Relaxed surfaces of V2O3 (R-3c)

Miller indices refer to the conventional cell with roughly a = 5.0 Å, c = 13.9 Å. A slab's termination, or an adsorbate's site, needn't be the most stable one. Unless it was free, the lattice is the bulk crystal's, which may come from another functional.

A (12-38) slab (60 O and 40 V atoms, net moment 1.2 μB), relaxed in r2SCAN:
100
Lattice="7.2629 0 0 -0.7139 11.383 0 0 0 28.0803" pbc="T T F"
O 5.543 9.607 7.343
O -0.397 7.312 8.182
V 5.143 8.149 8.305
O 2.124 6.134 8.51
V 1.312 7.882 8.456
O 0.976 9.878 8.49
O 3.236 8.496 8.74
V 6.372 10.33 8.844
V 2.772 10.313 9.184
O 4.454 11.202 9.236
O 3.528 3.848 9.377
O 4.814 6.34 9.511
V 5.253 4.426 9.643
V 1.777 4.625 9.567
O 6.025 2.569 9.763
O -0.112 4.978 9.947
O 5.817 8.842 10.02
V 3.028 6.929 10.148
V 6.613 6.944 10.188
O 0.242 0.213 10.404
O 1.164 7.715 10.388
V 5.683 1.034 10.59
O 1.492 2.879 10.686
V 1.983 1.001 10.887
O 2.144 10.46 10.93
O 3.873 1.515 11.217
O 2.517 5.353 11.233
V 6.976 3.444 11.365
V 3.317 3.456 11.383
O 5.118 4.238 11.572
O 3.542 8.053 11.732
V 5.324 8.832 11.911
V 1.694 8.832 11.98
O 4.768 10.789 11.988
O 6.152 6.922 12.065
O 6.488 1.824 12.355
O -0.1 9.427 12.479
V -0.688 11.33 12.522
V 3.002 11.305 12.591
O 1.846 0.713 12.78
O 0.276 4.547 12.916
V 2.06 5.321 13.14
V 5.687 5.357 13.146
O 1.506 7.243 13.223
O 2.871 3.41 13.264
O 2.53 9.735 13.643
O 3.904 5.92 13.7
V -0.287 7.82 13.732
V 3.347 7.848 13.801
O 5.137 8.614 13.94
O 4.268 1.045 14.14
V 2.428 1.839 14.349
V 6.057 1.812 14.279
O 5.501 3.739 14.381
O 6.161 11.307 14.438
O 6.534 6.25 14.816
O 0.636 2.417 14.858
V 0.081 4.338 14.941
V 3.718 4.303 14.935
O 1.866 5.113 15.164
O 0.295 8.946 15.3
V 5.689 9.737 15.49
O 2.242 0.233 15.601
V 2.116 9.713 15.558
O 2.917 7.836 15.726
O 3.253 2.738 16.015
V 0.448 0.827 16.1
O 3.922 10.253 16.092
V 4.08 0.827 16.169
O 5.863 1.606 16.348
O 4.286 5.421 16.508
V 2.428 6.215 16.716
V 6.087 6.203 16.697
O 6.888 4.306 16.847
O 5.531 8.144 16.863
V 0.159 8.659 17.193
O 6.547 10.583 17.151
O 0.649 6.781 17.394
V 3.721 8.626 17.49
O 0.977 1.944 17.692
O 1.9 9.447 17.677
V 2.792 2.716 17.892
V 6.376 2.73 17.932
O 3.587 0.817 18.06
O 2.254 4.682 18.133
O 3.38 7.09 18.318
V 4.151 5.233 18.438
V 0.365 5.035 18.514
O 4.59 3.319 18.569
O 5.877 5.812 18.704
O 4.236 9.84 18.845
V 5.918 10.729 18.896
V 2.319 10.712 19.236
O 6.168 1.163 19.341
V 0.83 1.777 19.625
O 0.018 3.526 19.57
O 0.451 11.165 19.591
V 4.262 1.511 19.775
O 2.539 2.347 19.898
O 3.861 0.052 20.737
